Relaxed structures: P63/mcm Zr5Si3(10-11) on I4/mcm CuAl2(101)

1 cell of Zr5Si3(10-11) on 3 of CuAl2(101), with [1-210] along [10-1]; the film is strained by +1.3% and −3.9% in the plane and +0.9% along its normal. The learned potential PET-MAD placed the film on the substrate, for up to three pairs of terminations. DFT then relaxed up to 6 Å on each side of the interface, with the rest of the substrate held and the rest of the film rigid, and the same atoms of each slab alone.

The interface (42 Al, 21 Cu, 18 Si and 30 Zr atoms), relaxed in r2SCAN+rVV10:
111
Lattice="6.0455 4.721 0 -8.5528 4.721 0 0 0 38.4" pbc="T T F"
Al -2.728 3.752 6.574
Al 2.138 3.752 6.574
Al -1.549 8.473 6.574
Cu -6.78 6.087 6.77
Cu -1.914 6.087 6.77
Cu 2.953 6.087 6.77
Al -0.638 1.976 7.146
Al -4.325 6.697 7.146
Al 0.541 6.697 7.146
Al -5.58 4.458 8.335
Al -0.714 4.458 8.335
Al 4.152 4.459 8.335
Cu -8.038 5.085 8.691
Cu -3.172 5.085 8.691
Cu 1.694 5.085 8.691
Al -3.165 2.562 9.049
Al 1.701 2.562 9.049
Al -1.986 7.283 9.049
Al -0.789 1.953 10.201
Al -4.475 6.674 10.201
Al 0.391 6.674 10.201
Cu -4.398 4.157 10.564
Cu 0.468 4.157 10.564
Cu -3.219 8.878 10.564
Al -6.827 4.833 10.889
Al -1.961 4.833 10.889
Al 2.905 4.833 10.889
Al -3.171 2.533 12.074
Al 1.695 2.533 12.074
Al -1.992 7.254 12.074
Cu -5.604 3.223 12.414
Cu -0.738 3.224 12.414
Cu 4.128 3.224 12.414
Al -0.658 0.696 12.754
Al -4.345 5.417 12.754
Al 0.521 5.417 12.754
Al 2.875 4.841 13.898
Al -6.862 4.858 13.886
Al -1.995 4.83 13.977
Cu -0.762 6.998 14.242
Cu -1.929 2.331 14.252
Cu -5.62 6.998 14.283
Al -4.337 3.069 14.604
Al -3.189 7.618 14.56
Al 0.487 3.032 14.674
Al -0.688 0.698 15.692
Al 0.508 5.469 15.863
Cu 2.966 6.092 16.104
Cu 1.76 1.407 16.21
Al -4.382 5.447 16.208
Cu -1.943 6.053 16.249
Al -0.762 8.31 16.251
Al 2.812 3.669 16.369
Al -1.968 3.602 16.524
Cu -4.381 3.086 17.203
Al -3.322 7.722 17.302
Al 0.339 2.977 17.706
Cu 0.427 0.341 17.861
Cu 1.746 5.243 18.094
Al 4.134 5.685 18.34
Al -0.503 6.537 18.292
Al -5.839 4.534 18.472
Zr 2.898 2.643 19.044
Zr -3.008 5.335 19.246
Al -4.324 2.558 19.671
Si -3.193 8.292 19.717
Si -1.867 2.982 20.249
Zr 0.426 1.26 20.324
Zr 0.306 4.587 20.26
Si -5.472 5.087 20.8
Zr 3.437 5.24 21.212
Zr -0.934 7.611 21.159
Si 1.974 3.072 21.79
Zr -3.878 6.834 21.919
Si -1.643 5.213 22.226
Zr -3.861 3.556 22.384
Zr -0.615 2.598 22.67
Si 5.72 4.537 22.749
Zr 0.8 5.375 23.424
Zr -6.487 5.494 23.395
Si -2.833 1.609 24.005
Zr 3.523 3.534 24.113
Zr -1.816 7.336 24.443
Si -4.038 5.64 24.508
Zr -1.718 4.015 24.841
Si 0.932 3.039 24.966
Zr -0.564 0.938 25.557
Zr -4.761 3.284 25.601
Si -0.211 5.901 26.189
Zr 2.438 4.925 26.313
Zr -6.012 6.306 26.67
Si -3.818 8.039 26.66
Zr -2.812 5.404 27.018
Si -2.493 2.595 27.153
Zr -0.091 3.546 27.746
Zr -1.363 8.196 27.768
Si -5.021 4.421 28.438
Zr 1.315 6.357 28.465
Si 2.363 3.734 28.887
Zr 4.575 5.412 28.887
Zr -3.915 6.825 29.156
Si -1.25 5.864 29.319
Zr 1.607 1.347 29.889
Zr -2.743 3.704 29.91
Si -2.356 8.591 30.556
Zr 0.339 4.336 30.856
Si 2.509 5.991 30.932
Zr 0.264 7.712 30.853
Zr 3.552 3.502 31.426
Si -4.726 5.468 31.434
Zr -2.224 6.173 31.866

The strained slab of P63/mcm Zr5Si3(10-11) alone (18 Si and 30 Zr atoms), relaxed in r2SCAN+rVV10:
48
Lattice="6.0455 4.721 0 -8.5528 4.721 0 0 0 25.6" pbc="T T F"
Zr 2.921 2.731 6.521
Zr -2.899 5.378 6.931
Si -3.123 8.153 6.892
Si -1.821 2.949 7.419
Zr 0.405 1.164 7.544
Zr 0.334 4.594 7.526
Si -5.524 5.048 7.825
Zr 3.434 5.225 8.451
Zr -0.919 7.568 8.482
Si 1.933 3.059 9.053
Zr -3.935 6.818 9.198
Si -1.667 5.163 9.448
Zr -3.904 3.508 9.49
Zr -0.642 2.555 9.906
Si 5.702 4.493 9.944
Zr -6.513 5.45 10.619
Zr 0.77 5.36 10.634
Si -2.877 1.6 11.228
Zr 3.499 3.515 11.353
Si -4.067 5.595 11.722
Zr -1.862 7.313 11.698
Zr -1.752 3.986 12.064
Si 0.898 3.01 12.189
Zr -0.598 0.908 12.78
Zr -4.796 3.255 12.824
Si -0.246 5.871 13.412
Zr 2.404 4.896 13.536
Zr -6.047 6.277 13.893
Si -3.852 8.009 13.883
Zr -2.847 5.374 14.241
Si -2.527 2.565 14.376
Zr -0.126 3.516 14.969
Zr -1.398 8.167 14.992
Si -5.055 4.392 15.661
Zr 1.28 6.327 15.688
Si 2.329 3.704 16.11
Zr 4.541 5.382 16.11
Zr -3.95 6.796 16.379
Si -1.285 5.834 16.541
Zr 1.573 1.317 17.112
Zr -2.778 3.674 17.133
Si -2.39 8.561 17.779
Zr 0.305 4.306 18.079
Zr 0.229 7.682 18.076
Si 2.474 5.961 18.155
Zr 3.517 3.472 18.649
Si -4.76 5.438 18.657
Zr -2.259 6.143 19.089

The interface (42 Al, 21 Cu, 18 Si and 30 Zr atoms), relaxed in r2SCAN+rVV10:
111
Lattice="6.0455 4.721 0 -8.5528 4.721 0 0 0 38.4" pbc="T T F"
Al -2.728 3.752 6.683
Al 2.138 3.752 6.683
Al -1.549 8.473 6.683
Cu -6.78 6.087 6.878
Cu -1.914 6.087 6.878
Cu 2.953 6.087 6.878
Al -0.638 1.976 7.255
Al -4.325 6.697 7.255
Al 0.541 6.697 7.255
Al -5.58 4.458 8.444
Al -0.714 4.458 8.444
Al 4.152 4.459 8.444
Cu -8.038 5.085 8.8
Cu -3.172 5.085 8.8
Cu 1.694 5.085 8.8
Al -3.165 2.562 9.158
Al 1.701 2.562 9.158
Al -1.986 7.283 9.158
Al -0.789 1.953 10.31
Al -4.475 6.674 10.31
Al 0.391 6.674 10.31
Cu -4.398 4.157 10.673
Cu 0.468 4.157 10.673
Cu -3.219 8.878 10.673
Al -6.827 4.833 10.997
Al -1.961 4.833 10.997
Al 2.905 4.833 10.997
Al -3.171 2.533 12.183
Al 1.695 2.533 12.183
Al -1.992 7.254 12.183
Cu -5.604 3.223 12.523
Cu -0.738 3.224 12.523
Cu 4.128 3.224 12.523
Al -0.658 0.696 12.863
Al -4.345 5.417 12.863
Al 0.521 5.417 12.863
Al -6.87 4.847 13.996
Al 2.886 4.819 14.032
Al -2.004 4.857 14.008
Cu -1.951 2.298 14.361
Cu -5.613 6.994 14.388
Cu -0.734 7.017 14.363
Al 0.498 2.979 14.706
Al -3.193 7.572 14.718
Al -4.33 3.1 14.75
Al -0.68 0.613 15.789
Al 0.521 5.425 15.896
Cu 1.723 1.385 16.244
Cu 3.012 6.041 16.292
Cu -1.928 6.058 16.321
Al -1.784 3.675 16.423
Al -4.433 5.507 16.445
Al -0.791 8.309 16.408
Al 2.956 3.558 16.52
Al -4.25 2.998 17.483
Al -3.178 7.58 17.68
Al 0.413 2.898 17.762
Cu 0.423 0.398 17.973
Cu 1.644 5.027 18.128
Al -0.635 6.173 18.474
Cu -1.899 2.668 18.568
Al 4.048 4.986 18.692
Al -6.114 4.155 18.901
Zr 2.83 2.338 19.235
Zr -3.172 5.066 19.6
Zr 1.594 6.882 20.121
Si -3.305 7.919 20.172
Zr 0.224 4.193 20.491
Zr 0.341 0.96 20.584
Si -1.987 2.762 20.875
Si -5.539 4.729 21.158
Zr -1.047 7.252 21.482
Zr 3.44 4.891 21.662
Si 1.938 2.731 22.073
Zr -3.949 6.48 22.338
Si -1.681 4.812 22.532
Zr -3.943 3.272 22.861
Zr -0.578 2.269 23.082
Si -2.857 8.924 23.121
Zr 0.778 5.119 23.681
Zr -6.53 5.177 23.778
Si 3.195 6.023 24.395
Zr 3.466 3.232 24.488
Zr -1.85 7.039 24.845
Si -4.087 5.362 24.928
Zr -1.754 3.727 25.225
Si 0.897 2.751 25.351
Zr -0.599 0.649 25.942
Zr -4.797 2.996 25.985
Si -0.247 5.612 26.574
Zr 2.403 4.637 26.698
Zr -6.033 6.005 27.059
Si -3.854 7.747 27.067
Zr -2.869 5.101 27.428
Si -2.535 2.317 27.523
Zr -0.11 3.237 28.095
Zr -1.39 7.905 28.177
Zr 1.289 6.086 28.846
Si -5.075 4.16 28.955
Si 2.357 3.425 29.22
Zr 4.499 5.177 29.249
Si -1.228 5.444 29.63
Zr -3.855 6.558 29.628
Zr -7.023 5.812 30.241
Zr -2.791 3.386 30.32
Si -2.466 8.459 30.898
Zr 0.421 3.93 31.186
Zr 0.001 7.347 31.211
Si 2.408 5.712 31.336
Si -4.803 4.962 31.538
Zr 3.456 3.204 31.765

The strained slab of P63/mcm Zr5Si3(10-11) alone (18 Si and 30 Zr atoms), relaxed in r2SCAN+rVV10:
48
Lattice="6.0455 4.721 0 -8.5528 4.721 0 0 0 25.6" pbc="T T F"
Zr 2.887 2.45 6.764
Zr 1.578 7.038 6.885
Zr -2.843 5.202 7.147
Si -3.228 7.972 7.163
Si -1.911 2.65 7.622
Zr 0.445 0.907 7.794
Zr 0.246 4.343 7.784
Si -5.463 4.689 7.97
Zr 3.424 4.949 8.657
Zr -0.987 7.335 8.733
Si 1.895 2.84 9.301
Zr -4.003 6.55 9.442
Si -1.715 4.937 9.729
Zr -3.928 3.269 9.818
Zr -0.672 2.32 10.141
Si -2.891 8.979 10.213
Zr -6.537 5.205 10.849
Zr 0.738 5.123 10.891
Si 3.164 6.043 11.465
Zr 3.46 3.25 11.611
Si -4.102 5.346 11.983
Zr -1.892 7.068 11.959
Zr -1.79 3.732 12.314
Si 0.86 2.756 12.439
Zr -0.636 0.654 13.031
Zr -4.833 3.001 13.074
Si -0.283 5.617 13.663
Zr 2.366 4.642 13.787
Zr -6.069 6.01 14.148
Si -3.89 7.752 14.156
Zr -2.906 5.106 14.517
Si -2.571 2.322 14.612
Zr -0.146 3.242 15.184
Zr -1.427 7.91 15.265
Zr 1.253 6.091 15.935
Si -5.111 4.165 16.044
Si 2.321 3.43 16.309
Zr 4.463 5.182 16.338
Si -1.265 5.449 16.719
Zr -3.891 6.563 16.717
Zr -7.059 5.817 17.33
Zr -2.828 3.391 17.408
Si -2.502 8.464 17.987
Zr 0.385 3.935 18.274
Zr -0.035 7.352 18.3
Si 2.372 5.717 18.424
Si -4.839 4.967 18.627
Zr 3.42 3.209 18.853

The interface (42 Al, 21 Cu, 18 Si and 30 Zr atoms), relaxed in r2SCAN+rVV10:
111
Lattice="6.0455 4.721 0 -8.5528 4.721 0 0 0 38.4" pbc="T T F"
Al -2.728 3.752 6.651
Al 2.138 3.752 6.651
Al -1.549 8.473 6.651
Cu -6.78 6.087 6.846
Cu -1.914 6.087 6.846
Cu 2.953 6.087 6.846
Al -0.638 1.976 7.223
Al -4.325 6.697 7.223
Al 0.541 6.697 7.223
Al -5.58 4.458 8.411
Al -0.714 4.458 8.411
Al 4.152 4.459 8.411
Cu -8.038 5.085 8.767
Cu -3.172 5.085 8.767
Cu 1.694 5.085 8.767
Al -3.165 2.562 9.125
Al 1.701 2.562 9.125
Al -1.986 7.283 9.125
Al -0.789 1.953 10.278
Al -4.475 6.674 10.278
Al 0.391 6.674 10.278
Cu -4.398 4.157 10.641
Cu 0.468 4.157 10.641
Cu -3.219 8.878 10.641
Al -6.827 4.833 10.965
Al -1.961 4.833 10.965
Al 2.905 4.833 10.965
Al -3.171 2.533 12.15
Al 1.695 2.533 12.15
Al -1.992 7.254 12.15
Cu -5.604 3.223 12.49
Cu -0.738 3.224 12.49
Cu 4.128 3.224 12.49
Al -0.658 0.696 12.83
Al -4.345 5.417 12.83
Al 0.521 5.417 12.83
Al -2.001 4.802 14.028
Al 2.889 4.824 13.966
Al -6.833 4.868 14.002
Cu -0.809 7.093 14.334
Cu -1.884 2.306 14.379
Cu -5.584 7.006 14.389
Al -4.299 3.016 14.618
Al 0.565 2.945 14.7
Al -3.174 7.824 14.705
Al 0.45 5.493 15.567
Al -0.63 0.793 16.014
Al -4.394 5.289 15.983
Cu 2.892 5.935 16.166
Cu -2.033 6.118 16.189
Cu -6.716 6.079 16.329
Al 3.275 3.527 16.538
Al -0.851 8.4 16.512
Al -1.336 3.494 16.662
Al -4.28 2.895 17.39
Al 1.237 4.591 17.794
Cu 0.358 2.167 18.05
Cu -2.791 4.8 18.087
Al -3.816 6.864 18.112
Al -0.831 6.469 18.269
Al -2.084 1.2 18.406
Zr -5.762 4.604 19.176
Cu 1.47 6.288 19.637
Al -2.732 8.697 19.61
Si -3.115 3.413 19.834
Zr 2.816 3.373 19.845
Zr -0.512 4.127 20.015
Si 0.778 1.5 20.256
Si -0.751 6.989 20.671
Zr -3.22 5.998 20.877
Zr -1.856 1.309 21.255
Si 1.681 5.163 21.758
Zr -4.752 3.397 21.919
Si -5.767 6.027 21.899
Zr -1.773 8.867 22.332
Zr 0.517 2.847 22.544
Si -2.109 3.848 22.463
Zr 3.668 3.516 23.287
Zr -0.539 5.862 23.277
Si -0.864 0.894 23.954
Zr 2.558 6.644 24.002
Zr -3.608 5.263 24.34
Si -5.812 3.468 24.46
Zr 1.762 1.393 24.675
Si 1.415 4.238 24.837
Zr -0.992 3.295 25.449
Zr -2.241 8.095 25.492
Si -4.644 7.155 26.081
Zr 3.604 5.241 26.205
Si -3.444 3.149 26.563
Zr 0.404 6.157 26.562
Zr -5.755 4.753 26.914
Si 0.154 1.006 27.044
Zr 1.664 3.112 27.614
Zr -2.71 5.48 27.701
Si -1.205 7.573 28.331
Zr 4.71 3.803 28.375
Zr -1.453 2.471 28.749
Si 2.423 5.455 28.785
Zr -4.636 3.352 29.076
Si -4.959 6.162 29.227
Zr -7.407 5.237 29.836
Zr -0.075 5.298 29.793
Si -2.501 4.34 30.558
Zr 2.457 3.356 30.734
Zr -2.775 7.131 30.743
Si 4.651 5.093 30.845
Si -0.16 7.639 31.331
Zr 2.433 6.624 31.375
Zr -0.518 2.753 31.733
Zr -4.879 5.127 31.787

The strained slab of P63/mcm Zr5Si3(10-11) alone (18 Si and 30 Zr atoms), relaxed in r2SCAN+rVV10:
48
Lattice="6.0455 4.721 0 -8.5528 4.721 0 0 0 25.6" pbc="T T F"
Zr -5.736 4.781 6.711
Si -2.851 3.756 6.984
Si 0.698 1.705 7.094
Zr -0.301 4.468 7.307
Zr 2.936 3.153 7.354
Si -0.809 7.12 7.516
Zr -1.8 1.437 8.214
Zr -3.145 6.131 8.263
Zr -4.65 3.203 8.833
Si 1.854 5.13 8.878
Zr -1.815 8.982 9.195
Si -5.593 5.862 9.31
Si -2.042 3.852 9.519
Zr 0.604 2.829 9.621
Zr -0.509 5.882 10.324
Zr 3.705 3.509 10.411
Si -0.85 0.914 10.98
Zr -3.466 1.951 11.078
Si -5.826 3.535 11.401
Zr -3.581 5.21 11.446
Zr 1.728 1.427 11.816
Si 1.423 4.271 11.888
Zr -0.969 3.289 12.518
Zr -2.217 8.09 12.561
Si -4.621 7.149 13.15
Zr 3.628 5.235 13.274
Si -3.421 3.144 13.632
Zr 0.428 6.152 13.631
Zr -5.731 4.747 13.983
Si 0.178 1.001 14.114
Zr 1.688 3.107 14.683
Zr -2.686 5.475 14.771
Zr 4.734 3.798 15.444
Si -1.181 7.568 15.401
Zr -1.429 2.466 15.818
Si 2.447 5.45 15.854
Zr -4.612 3.347 16.145
Si -4.935 6.157 16.296
Zr -7.383 5.232 16.906
Zr -0.052 5.293 16.862
Si -2.477 4.335 17.627
Zr 2.48 3.351 17.803
Zr -2.752 7.126 17.812
Si 4.674 5.088 17.914
Zr 2.456 6.619 18.444
Si -0.136 7.634 18.4
Zr -0.494 2.748 18.802
Zr -4.855 5.121 18.856
